Relaxed structures: Pm-3m RuAl(100) on Fm-3m Ca(100)

9 cells of RuAl(100) on 5 of Ca(100), with [001] along [01-3]; the film is strained by −1.7% and −1.7% in the plane and +1.9% along its normal. The learned potential PET-MAD placed the film on the substrate, for up to three pairs of terminations. DFT then relaxed up to 6 Å on each side of the interface, with the rest of the substrate held and the rest of the film rigid, and the same atoms of each slab alone.

The interface (36 Al, 25 Ca and 36 Ru atoms), relaxed in r2SCAN+rVV10:
97
Lattice="3.928 7.8559 0 -7.8559 3.928 0 0 0 38.4" pbc="T T F"
Ca -3.929 3.919 7.506
Ca -0.001 3.919 7.506
Ca -3.929 7.847 7.506
Ca -0.001 7.847 7.506
Ca -3.929 11.775 7.506
Ca -1.967 1.96 10.19
Ca -5.895 5.888 10.19
Ca -1.967 5.888 10.19
Ca 1.961 5.888 10.19
Ca -1.967 9.816 10.19
Ca 0 0 12.95
Ca -3.928 3.928 12.95
Ca 0 3.928 12.95
Ca -3.928 7.856 12.95
Ca 0 7.856 12.95
Ca -5.979 5.856 15.631
Ca 1.962 5.918 15.625
Ca -2.009 5.982 15.629
Ca -1.894 2.005 15.665
Ca -1.937 9.771 15.665
Ca -3.908 4.019 18.423
Ca -0.176 4.443 18.52
Ca -4.496 7.697 18.502
Ca 0.375 8.013 18.529
Ca -3.756 11.354 18.628
Ru 1.885 5.896 20.365
Ru -1.164 1.069 20.488
Ru -5.628 2.878 20.542
Ru -1.18 6.913 20.541
Ru 0.661 2.822 20.55
Ru -2.101 4.646 20.616
Ru -4.871 5.796 20.565
Ru -3.102 8.597 20.618
Ru -3.372 2.058 20.677
Al 0.014 5.087 21.915
Al 1.063 7.674 21.945
Al -5.296 7.904 21.916
Al -4.123 10.507 21.917
Al -6.668 5.012 22.115
Al -1.394 2.731 22.215
Al -4.036 3.976 22.197
Al -2.916 6.506 22.174
Al -1.369 8.997 22.254
Ru -0.839 0.589 23.497
Ru 0.602 3.219 23.545
Ru 1.843 5.837 23.527
Ru -3.372 1.893 23.579
Ru -6.03 3.175 23.571
Ru -2.066 4.577 23.631
Ru -4.766 5.862 23.625
Ru -0.774 7.054 23.567
Ru -3.447 8.496 23.574
Al -1.411 2.561 25.075
Al -4.061 3.864 25.077
Al -6.715 5.154 25.077
Al -0.091 5.155 25.102
Al -2.768 6.52 25.098
Al -5.366 7.824 25.114
Al 1.174 7.786 25.08
Al -1.432 9.08 25.081
Al -4.073 10.44 25.082
Ru -0.785 0.596 26.59
Ru -3.403 1.905 26.59
Ru -6.022 3.214 26.59
Ru 0.525 3.214 26.59
Ru -2.094 4.523 26.59
Ru -4.713 5.833 26.59
Ru 1.834 5.833 26.59
Ru -0.785 7.142 26.59
Ru -3.403 8.451 26.59
Al -1.439 2.559 28.067
Al -4.058 3.869 28.067
Al -6.676 5.178 28.067
Al -0.13 5.178 28.067
Al -2.748 6.487 28.067
Al -5.367 7.797 28.067
Al 1.18 7.797 28.067
Al -1.439 9.106 28.067
Al -4.058 10.415 28.067
Ru -0.784 0.595 29.621
Ru -3.403 1.904 29.621
Ru -6.021 3.214 29.621
Ru 0.525 3.214 29.621
Ru -2.093 4.523 29.621
Ru -4.712 5.832 29.621
Ru 1.835 5.832 29.621
Ru -0.784 7.142 29.621
Ru -3.403 8.451 29.621
Al -1.438 2.562 30.933
Al -4.056 3.872 30.933
Al -6.675 5.181 30.933
Al -0.128 5.181 30.933
Al -2.747 6.49 30.933
Al -5.366 7.8 30.933
Al 1.181 7.8 30.933
Al -1.438 9.109 30.933
Al -4.056 10.418 30.933

The strained slab of Pm-3m RuAl(100) alone (36 Al and 36 Ru atoms), relaxed in r2SCAN+rVV10:
72
Lattice="3.928 7.8559 0 -7.8559 3.928 0 0 0 24" pbc="T T F"
Ru -0.742 0.615 6.896
Ru -3.489 1.861 6.86
Ru 0.446 3.155 6.888
Ru -5.991 3.334 6.878
Ru -2.051 4.534 6.853
Ru -4.774 5.83 6.911
Ru 1.823 5.912 6.864
Ru -0.758 7.207 6.904
Ru -3.449 8.383 6.851
Al -1.505 2.556 8.327
Al -4.028 3.871 8.323
Al -0.131 5.192 8.315
Al -2.745 6.48 8.31
Al -5.419 7.835 8.308
Al 1.189 7.827 8.347
Al -1.498 9.143 8.322
Al -4.048 10.399 8.307
Al -6.698 5.198 8.387
Ru -0.797 0.601 9.825
Ru -3.433 1.915 9.832
Ru -6.032 3.23 9.823
Ru 0.495 3.234 9.82
Ru -2.099 4.535 9.824
Ru -4.719 5.854 9.804
Ru 1.822 5.851 9.819
Ru -0.799 7.162 9.804
Ru -3.427 8.449 9.814
Al -1.459 2.567 11.333
Al -4.072 3.889 11.331
Al -6.688 5.196 11.331
Al -0.144 5.2 11.333
Al -2.76 6.5 11.332
Al -5.388 7.808 11.329
Al 1.162 7.808 11.335
Al -1.465 9.114 11.333
Al -4.07 10.423 11.329
Ru -0.801 0.609 12.827
Ru -3.42 1.918 12.827
Ru -6.038 3.227 12.827
Ru 0.508 3.227 12.827
Ru -2.11 4.536 12.827
Ru -4.729 5.846 12.827
Ru 1.818 5.846 12.827
Ru -0.801 7.155 12.827
Ru -3.42 8.464 12.827
Al -1.455 2.572 14.304
Al -4.074 3.882 14.304
Al -6.693 5.191 14.304
Al -0.146 5.191 14.304
Al -2.765 6.5 14.304
Al -5.383 7.81 14.304
Al 1.163 7.81 14.304
Al -1.455 9.119 14.304
Al -4.074 10.428 14.304
Ru -0.8 0.608 15.858
Ru -3.419 1.917 15.858
Ru -6.037 3.227 15.858
Ru 0.509 3.227 15.858
Ru -2.109 4.536 15.858
Ru -4.728 5.845 15.858
Ru 1.819 5.845 15.858
Ru -0.8 7.155 15.858
Ru -3.419 8.464 15.858
Al -1.454 2.575 17.17
Al -4.072 3.885 17.17
Al -6.691 5.194 17.17
Al -0.144 5.194 17.17
Al -2.763 6.503 17.17
Al -5.382 7.813 17.17
Al 1.165 7.813 17.17
Al -1.454 9.122 17.17
Al -4.072 10.431 17.17
